Relaxed surfaces of Ti2GeSi3 (C2221)

Miller indices refer to the conventional cell with roughly a = 4.9 Å, b = 8.4 Å, c = 8.6 Å. A slab's termination, or an adsorbate's site, needn't be the most stable one. Unless it was free, the lattice is the bulk crystal's, which may come from another functional.

A (131) slab (10 Ge, 30 Si and 20 Ti atoms), relaxed in r2SCAN with the first 24 atoms held:
60
Lattice="8.3747 0 0 4.174 8.9124 0 0 0 24.6295" pbc="T T F"
Si 6.67 3.943 10.265
Si 3.855 3.985 10.319
Ti 9.413 3.969 10.272
Ti 7.336 8.422 10.285
Si 10.079 8.396 10.277
Si 4.52 8.46 10.252
Ti 1.059 1.249 12.026
Si 3.838 1.243 12.047
Ge 6.655 1.255 12.005
Si 4.563 5.715 11.99
Ti 7.342 5.709 12.011
Ge 10.121 5.703 12.032
Si 2.496 3.291 12.585
Ti 5.239 3.318 12.592
Si 8.056 3.333 12.639
Si 5.905 7.744 12.597
Si 8.72 7.808 12.573
Ti 11.537 7.77 12.605
Ge 2.481 0.603 14.325
Ti 5.26 0.597 14.346
Ti 3.168 5.058 14.331
Si 8.764 5.063 14.31
Si 8.039 0.591 14.367
Ge 5.947 5.051 14.352
Ge 10.115 6.954 7.237
Ge 6.518 2.458 7.271
Si 4.506 6.959 7.426
Si 3.8 2.494 7.452
Ti 9.357 2.555 7.471
Ti 7.269 7.013 7.453
Si 1.6 0.095 7.943
Si 4.583 0.133 7.989
Ti 7.336 0.157 8.046
Si 2.497 4.558 8.001
Ti 5.22 4.596 8.031
Si 7.877 4.561 8.067
Si 8.794 6.391 9.573
Ge 2.469 1.913 9.658
Ti 5.234 1.888 9.714
Si 7.987 1.914 9.725
Ti 3.132 6.351 9.691
Ge 5.901 6.375 9.734
Si 6.725 2.611 14.875
Ti 9.455 2.686 14.891
Ti 7.371 7.131 14.855
Si 4.563 7.152 14.85
Si 3.846 2.672 15.006
Si 10.096 7.086 14.964
Ti 7.361 4.383 16.578
Si 4.738 4.462 16.62
Ti 5.254 8.839 16.583
Ge 10.129 4.397 16.741
Si 7.977 8.847 16.674
Ge 10.949 8.877 16.841
Ti 5.309 2.017 17.114
Ti 3.269 6.445 17.116
Si 8.672 6.536 17.136
Si 2.519 1.971 17.172
Si 8.16 2.067 17.167
Si 6.056 6.525 17.16

A (001) slab (4 Ge, 12 Si and 8 Ti atoms), relaxed in r2SCAN with the first 12 atoms held:
24
Lattice="4.8197 0 0 -2.3867 4.1873 0 0 0 29.7432" pbc="T T F"
Ti 3.026 1.042 11.64
Ge 0.602 2.451 11.64
Si -1.757 3.821 11.64
Ti 0.601 1.035 13.785
Si 3.02 2.479 13.758
Si 0.658 3.852 13.813
Si 4.19 0.366 15.93
Ge 1.831 1.736 15.93
Ti -0.593 3.145 15.93
Si -0.587 1.708 18.048
Si 1.775 0.336 18.103
Ti 1.832 3.152 18.076
Ge 1.869 1.626 7.24
Si 4.233 0.477 7.402
Ti -0.572 3.135 7.395
Ti 1.839 3.135 9.447
Si 1.784 0.353 9.507
Si -0.587 1.71 9.492
Ge 0.604 2.451 20.222
Si -1.758 3.825 20.219
Ti 3.027 1.042 20.259
Si 3 2.562 22.343
Ti 0.611 1.028 22.361
Si 0.664 3.754 22.407

A (130) slab (10 Ge, 30 Si and 20 Ti atoms), relaxed in r2SCAN:
60
Lattice="8.3747 0 0 0 8.5804 0 0 0 25.5726" pbc="T T F"
Ge 2.316 2.041 7.295
Si 7.909 2.131 7.49
Ti 5.166 2.171 7.461
Ti 0.962 4.206 7.454
Si 3.8 4.28 7.518
Si 6.524 4.295 7.451
Ge 1.671 6.537 8.254
Si 4.604 6.383 8.489
Si 5.822 8.499 8.53
Si 0.334 0.043 8.567
Ti 7.327 6.399 8.609
Ti 3.149 0.03 8.656
Si 2.446 4.293 9.723
Ti 1.041 2.148 9.779
Ge 6.628 2.141 9.761
Si 3.763 2.185 9.787
Ti 5.209 4.286 9.819
Si 8.01 4.306 9.818
Si 4.543 0.052 10.909
Si 0.399 6.439 10.878
Ti 3.148 6.445 10.919
Ti 7.339 0 10.986
Ge 5.916 6.45 10.991
Si 1.703 8.548 10.977
Si 8.019 2.148 12.215
Ge 2.435 2.156 12.205
Ti 5.22 2.157 12.201
Ti 1.035 4.307 12.174
Si 3.847 4.341 12.221
Si 6.664 4.273 12.202
Ti 3.165 0.017 13.399
Si 0.354 0.05 13.352
Ge 1.765 6.446 13.368
Si 4.556 6.438 13.357
Ti 7.355 6.447 13.371
Si 5.911 8.563 13.371
Ge 6.659 2.16 14.581
Si 2.498 4.258 14.595
Ti 5.236 4.29 14.587
Si 3.802 2.148 14.695
Ti 1.052 2.155 14.654
Si 8.032 4.342 14.664
Si 4.565 0.016 15.754
Ti 3.159 6.438 15.793
Ge 5.947 6.431 15.812
Si 0.437 6.475 15.786
Ti 7.366 8.576 15.754
Si 1.754 0.002 15.85
Ti 1.051 4.32 16.917
Ti 5.248 2.108 16.964
Si 6.754 4.209 17.042
Si 3.866 4.333 17.006
Si 7.971 2.093 17.083
Ge 2.53 2.247 17.319
Si 6.051 0.004 18.121
Si 4.666 6.422 18.083
Ti 7.41 6.462 18.111
Ti 3.239 8.497 18.119
Si 0.4 8.57 18.054
Ge 1.885 6.332 18.278

A (111) slab (12 Ge, 36 Si and 24 Ti atoms), relaxed in r2SCAN with the first 32 atoms held:
72
Lattice="9.6394 0 0 2.3867 9.5476 0 0 0 26.0102" pbc="T T F"
Ge 0.555 0.67 10.828
Ge 5.375 0.67 10.828
Si 4.143 5.44 10.836
Si 8.963 5.44 10.836
Si 4.186 2.948 11.113
Si 9.006 2.948 11.113
Si 2.999 7.651 11.134
Si 7.819 7.651 11.134
Si 3.017 0.069 12.06
Si 7.836 0.069 12.06
Ge 1.785 4.839 12.067
Ge 6.605 4.839 12.067
Ti 1.785 2.29 12.399
Ti 6.605 2.29 12.399
Ti 5.375 7.075 12.378
Ti 10.194 7.075 12.378
Ti 4.18 4.221 13.333
Ti 9 4.221 13.333
Ti 2.98 8.999 13.325
Ti 7.8 8.999 13.325
Si 4.161 1.665 13.619
Si 8.981 1.665 13.619
Si 2.974 6.466 13.688
Si 7.793 6.466 13.688
Si 1.757 3.604 14.599
Si 6.576 3.604 14.599
Ge 5.375 8.381 14.591
Ge 10.195 8.381 14.591
Si 1.8 1.112 14.876
Si 6.619 1.112 14.876
Si 5.432 5.815 14.897
Si 10.252 5.815 14.897
Si 6.655 3.682 7.726
Si 5.435 8.453 7.766
Ge 3.992 6.482 8.164
Si 5.336 1.757 8.298
Ge 9.042 6.581 8.328
Si 0.547 1.79 8.44
Ti 4.222 4.041 8.712
Ti 8.948 4.075 8.694
Ti 2.991 8.841 8.701
Ti 7.751 8.811 8.667
Ti 2.992 1.204 9.487
Ti 7.793 1.342 9.505
Ti 6.565 6.019 9.461
Si 1.801 3.498 9.624
Ti 1.764 6.059 9.591
Si 10.21 8.327 9.735
Si 6.499 3.471 10.046
Si 5.313 8.227 10.087
Ge 9.05 3.064 15.67
Si 7.851 7.788 15.726
Ge 4.183 2.962 15.84
Si 2.937 7.744 15.987
Ti 3.026 5.216 16.081
Ti 4.24 0.436 16.177
Ti 9.009 0.507 16.192
Ti 7.79 5.291 16.292
Ti 1.794 2.381 17.088
Ti 6.619 2.43 17.08
Ti 5.392 7.199 17.066
Ti 10.202 7.178 17.084
Si 4.092 9.418 17.239
Si 5.358 4.67 17.271
Si 9.076 9.499 17.276
Si 10.448 4.744 17.582
Si 8.974 2.765 18.014
Ge 7.724 7.582 18.208
Si 4.362 1.973 18.354
Si 3.027 4.081 18.528
Ge 2.758 6.552 18.532
Si 5.841 9.36 18.766

A (101) slab (10 Ge, 30 Si and 20 Ti atoms), relaxed in r2SCAN:
60
Lattice="8.3346 0 0 0 9.8527 0 0 0 23.2122" pbc="T T F"
Ge 4.665 4.124 7.053
Ge 7.831 9.231 7.17
Si 6.725 1.606 7.415
Ti 4.14 1.705 7.437
Si 7.928 3.728 7.378
Ti 2.185 9.144 7.442
Si 4.863 9.106 7.409
Si 1.563 1.707 7.454
Ti 2.107 4.227 7.459
Si 1.549 6.663 7.497
Ti 4.127 6.653 7.489
Si 6.522 5.714 7.581
Ti 0.005 5.509 9.436
Ti 6.27 7.941 9.378
Si 0.669 7.985 9.372
Si 2.846 0.643 9.509
Si 5.535 0.555 9.45
Ti 8.329 0.604 9.475
Si 3.453 3.074 9.47
Ti 6.254 3.096 9.46
Si 2.799 5.487 9.533
Ge 3.443 8.004 9.529
Ge 0.746 3.052 9.583
Si 5.363 5.519 9.64
Si 1.335 9.238 11.5
Ti 2.105 1.868 11.606
Ge 4.92 1.868 11.606
Si 7.591 1.868 11.606
Ti 4.154 4.326 11.585
Ti 2.084 6.794 11.606
Si 4.935 6.794 11.606
Ge 7.638 6.794 11.606
Ti 4.154 9.263 11.627
Si 6.963 9.275 11.555
Si 6.963 4.314 11.657
Si 1.335 4.351 11.712
Ge 0.746 0.684 13.63
Si 5.363 8.07 13.573
Si 3.453 0.662 13.742
Si 2.846 3.093 13.703
Ti 8.329 3.132 13.737
Ge 3.443 5.585 13.683
Si 2.799 8.102 13.679
Ti 6.254 0.64 13.752
Si 5.535 3.181 13.762
Si 0.669 5.604 13.84
Ti 6.27 5.648 13.834
Ti 0.005 8.08 13.776
Si 6.522 7.875 15.631
Si 1.549 6.926 15.715
Ti 4.127 6.936 15.723
Si 7.928 0.008 15.835
Si 1.563 2.029 15.758
Ti 4.14 2.031 15.775
Si 6.725 2.13 15.797
Ti 2.185 4.445 15.771
Si 4.863 4.483 15.803
Ti 2.107 9.362 15.753
Ge 7.831 4.358 16.042
Ge 4.665 9.465 16.159
